Relaxed surfaces of SrSn2Se5 (Pbam)

Miller indices refer to the conventional cell with roughly a = 10.0 Å, b = 11.6 Å, c = 7.8 Å. A slab's termination, or an adsorbate's site, needn't be the most stable one. Unless it was free, the lattice is the bulk crystal's, which may come from another functional.

A (201) slab (60 Se, 24 Sn and 12 Sr atoms), relaxed in r2SCAN+rVV10:
96
Lattice="11.4195 0 0 0 18.6045 0 0 0 27.905" pbc="T T F"
Se 1.437 1.146 7.882
Se 4.272 10.449 7.882
Sn 6.845 0.251 8.17
Sn 10.285 9.554 8.17
Se 10.427 4.765 8.32
Se 6.702 14.067 8.32
Se 5.384 2.339 8.389
Se 0.326 11.641 8.389
Se 5.06 8.349 8.521
Se 0.65 17.651 8.521
Sn 11.054 2.439 9.15
Sn 6.076 11.742 9.15
Se 2.297 5.959 9.536
Se 3.413 15.261 9.536
Sr 7.641 3.921 9.552
Sr 9.488 13.223 9.552
Se 8.998 1.159 9.857
Se 8.132 10.461 9.857
Se 10.354 8.072 10.518
Se 6.776 17.374 10.518
Sn 3.892 7.704 10.748
Sn 1.818 17.006 10.748
Sr 3.666 3.19 10.781
Sn 11.407 5.63 10.757
Sr 2.043 12.492 10.781
Sn 5.723 14.933 10.757
Se 5.584 5.652 11
Se 0.125 14.955 11
Se 0.591 3.032 11.451
Se 5.118 12.335 11.451
Se 3.322 0.268 11.826
Se 2.388 9.57 11.826
Se 9.143 4.942 12.081
Se 7.987 14.244 12.081
Se 6.373 2.204 12.482
Se 10.757 11.506 12.482
Se 5.66 8.751 12.593
Se 0.049 18.053 12.593
Sn 7.272 6.707 12.784
Sn 9.858 16.009 12.784
Sn 11.357 8.915 12.872
Sn 5.772 18.217 12.872
Se 1.251 6.498 13.012
Se 4.458 15.801 13.012
Sr 9.44 1.886 13.07
Sr 7.689 11.188 13.07
Se 3.274 3.367 13.928
Se 2.436 12.669 13.928
Se 8.984 8.372 13.977
Se 8.145 17.675 13.977
Sr 1.979 0.551 14.835
Sr 3.731 9.854 14.835
Se 6.961 5.241 14.893
Se 10.168 14.543 14.893
Sn 5.647 2.824 15.033
Sn 0.063 12.126 15.033
Sn 1.562 5.032 15.121
Sn 4.148 14.335 15.121
Se 11.37 2.988 15.312
Se 5.759 12.291 15.312
Se 5.047 0.233 15.424
Se 0.663 9.535 15.424
Se 3.433 6.797 15.824
Se 2.277 16.099 15.824
Se 8.097 2.169 16.079
Se 9.032 11.471 16.079
Se 6.301 8.707 16.454
Se 10.828 18.009 16.454
Se 11.294 6.087 16.905
Se 5.835 15.389 16.905
Sn 5.697 6.109 17.148
Sr 9.376 8.549 17.124
Sn 0.013 15.411 17.148
Sr 7.753 17.852 17.124
Sn 9.602 4.036 17.157
Sn 7.528 13.338 17.157
Se 4.644 3.668 17.387
Se 1.066 12.97 17.387
Se 2.422 1.278 18.048
Se 3.288 10.58 18.048
Se 8.007 5.78 18.369
Sr 1.932 7.819 18.353
Se 9.122 15.082 18.369
Sr 3.778 17.121 18.353
Sn 5.344 9.3 18.755
Sn 0.366 18.602 18.755
Se 10.77 3.39 19.384
Se 6.36 12.693 19.384
Se 6.036 0.098 19.516
Se 11.094 9.4 19.516
Se 4.717 6.975 19.585
Se 0.992 16.277 19.585
Sn 4.575 2.185 19.735
Sn 1.135 11.488 19.735
Se 9.982 1.291 20.023
Se 7.147 10.593 20.023

A (010) slab (20 Se, 8 Sn and 4 Sr atoms), relaxed in r2SCAN+rVV10 with the first 13 atoms held:
32
Lattice="7.84 0 0 0 10.0131 0 0 0 26.5037" pbc="T T F"
Sr 0 1.186 11.351
Se 1.845 3.772 11.758
Se 5.995 3.772 11.758
Se 1.845 8.779 12.687
Se 5.995 8.779 12.687
Sr 0 6.193 13.094
Sn 3.92 3.917 13.41
Se 3.92 1.372 13.856
Se 0 1.801 14.412
Sn 1.87 0 15.077
Sn 5.97 0 15.077
Se 2.165 5.007 15.077
Se 5.675 5.007 15.077
Sn 3.92 1.009 7.679
Se 3.92 3.837 7.999
Se 0 3.202 8.522
Se 2.115 0.137 9.381
Se 5.725 0.137 9.381
Sn 1.873 4.863 9.428
Sn 5.967 4.863 9.428
Se 0 6.712 9.714
Se 3.92 6.717 9.717
Sn 3.92 9.05 10.959
Se 0 8.116 15.599
Se 3.92 8.815 16.456
Sn 3.92 6.106 16.875
Sr 0 3.882 17.079
Se 1.192 0.95 17.76
Se 6.648 0.95 17.76
Se 1.984 5.857 18.551
Se 5.856 5.857 18.551
Sr 0 8.106 18.559

A (100) slab (40 Se, 16 Sn and 8 Sr atoms), relaxed in r2SCAN+rVV10:
64
Lattice="7.84 0 0 0 11.4195 0 0 0 34.0224" pbc="T T F"
Se 0 1.104 7.551
Se 3.92 0.948 7.76
Se 1.761 9.067 8.126
Se 6.079 9.067 8.126
Sn 1.874 0.132 9.148
Sn 5.966 0.132 9.148
Sr 0 3.764 9.144
Sn 3.92 8.068 9.143
Se 2.21 5.94 9.549
Se 5.63 5.94 9.549
Sn 3.92 4.174 10.595
Sr 0 7.859 10.688
Se 2.048 2.299 10.843
Se 5.792 2.299 10.843
Se 3.92 10.102 10.907
Se 0 10.945 11.031
Se 0 4.957 12.695
Se 3.92 4.44 13.158
Sr 0 1.886 13.273
Se 1.82 7.983 13.316
Se 6.02 7.983 13.316
Sn 3.92 9.558 13.447
Sn 1.866 5.587 14.525
Sn 5.974 5.587 14.525
Se 2.164 11.286 14.464
Se 5.676 11.286 14.464
Sn 3.92 1.527 15.56
Se 1.843 3.179 15.715
Se 5.997 3.179 15.715
Sr 0 9.328 15.721
Se 3.92 6.795 15.917
Se 0 6.252 16.323
Se 0 0.542 17.699
Se 3.92 1.085 18.105
Sr 0 3.618 18.301
Se 1.843 8.888 18.307
Se 5.997 8.888 18.307
Sn 3.92 7.237 18.463
Sn 1.866 11.297 19.497
Sn 5.974 11.297 19.497
Se 2.164 5.576 19.559
Se 5.676 5.576 19.559
Sn 3.92 3.848 20.576
Se 1.82 2.273 20.706
Se 6.02 2.273 20.706
Sr 0 7.596 20.75
Se 3.92 10.15 20.865
Se 0 10.666 21.327
Se 0 5.235 22.991
Se 3.92 4.393 23.116
Se 2.048 8.009 23.179
Se 5.792 8.009 23.179
Sr 0 2.149 23.334
Sn 3.92 9.883 23.427
Se 2.21 0.23 24.473
Se 5.63 0.23 24.473
Sn 3.92 2.358 24.88
Sn 1.874 5.841 24.874
Sn 5.966 5.841 24.874
Sr 0 9.474 24.879
Se 1.761 3.358 25.896
Se 6.079 3.358 25.896
Se 3.92 6.658 26.262
Se 0 6.814 26.471

A (121) slab (60 Se, 24 Sn and 12 Sr atoms), relaxed in r2SCAN+rVV10 with the first 34 atoms held:
96
Lattice="12.7173 0 0 -3.0508 16.8175 0 0 0 28.8456" pbc="T T F"
Se 6.252 14.896 12.028
Se 2.524 5.852 12.616
Se 0.166 11.633 12.696
Se -2.608 15.148 12.701
Sn 3.68 15.082 12.762
Se 11.383 6.503 12.92
Sn 5.095 6.569 12.859
Sr 9.709 12.014 12.899
Se 9.993 1.477 13.048
Sn 11.158 3.863 13.09
Se 7.439 7.963 13.234
Sn -0.668 16.802 13.443
Se 3.497 12.447 13.536
Se 3.776 2.24 13.606
Sr 0.934 8.564 13.715
Sr 6.95 2.412 14.002
Se 4.108 8.737 14.111
Se 1.337 15.348 14.181
Sn 5.501 10.992 14.274
Se 0.445 3.014 14.483
Sn 9.443 7.114 14.627
Se 10.608 9.5 14.669
Se 9.218 4.474 14.797
Sr 7.841 15.781 14.818
Sn 2.789 4.408 14.858
Se 7.441 12.646 15.016
Sn 1.153 12.712 14.955
Se 4.668 16.162 15.021
Se 5.36 5.125 15.101
Se -1.418 12.898 15.689
Se -1.833 16.658 15.825
Se 1.833 6.604 16.083
Se 1.418 10.364 16.22
Se 10.408 1.32 16.808
Se -1.803 12.642 7.314
Se 5.092 3.222 8.234
Se 7.209 10.163 8.228
Se 1.904 6.048 8.362
Se 3.131 10.563 8.587
Se 3.927 14.844 8.608
Se -0.902 14.276 8.759
Sn 9.352 11.351 8.938
Sr 4.987 0.211 9.013
Se 11.213 0.145 9.068
Se 9.118 2.68 9.241
Se 8.429 6.415 9.262
Sn 2.773 8.158 9.363
Sn 7.067 4.16 9.509
Sr -1.029 6.367 9.807
Sr 5.386 12.473 9.772
Sn 0.829 11.413 9.973
Sn -2.722 15.573 10.147
Se 5.108 7.393 10.246
Se 8.464 13.298 10.267
Se 2.591 14.056 10.405
Sr 2.893 3.703 10.519
Sn 7.524 8.669 10.526
Se 10.104 9.549 10.628
Se 2.428 0.453 10.692
Se 0.72 8.758 10.712
Sn 9.239 0.518 10.79
Se -0.29 3.643 10.862
Se 6.633 0.658 11.501
Se 6.006 4.275 11.814
Se 6.745 10.921 11.956
Se 7.757 7.086 16.762
Se 5.291 10.454 16.868
Se 7.106 1.955 17.122
Sn 0.249 2.063 17.065
Sn -1.058 10.602 17.104
Sr 4.596 7.308 17.289
Se 2.041 13.73 17.296
Sn 3.391 15.963 17.321
Se 2.687 3.472 17.409
Sn 7.105 12.301 17.615
Se 8.539 14.528 17.826
Se 11.198 8.035 17.856
Sr 8.997 4.403 17.974
Sn 4.911 2.538 18.216
Sr -0.956 14.718 18.155
Sn 0.563 6.628 18.31
Se -0.603 4.326 18.546
Se 9.04 10.862 18.664
Se 4.473 0.091 18.844
Sn 8.167 8.446 18.895
Sr 2.637 10.984 18.878
Se 5.957 4.745 19.093
Se 0.742 0.713 19.242
Sn 7.798 16.777 19.178
Se -0.356 11.766 19.3
Se 4.994 15.317 19.311
Se 5.234 13.01 19.408
Se 2.393 7.778 19.589
Se 5.795 8.683 19.901
Se 8.877 6.625 20.529
Sn 6.264 6.402 21.289
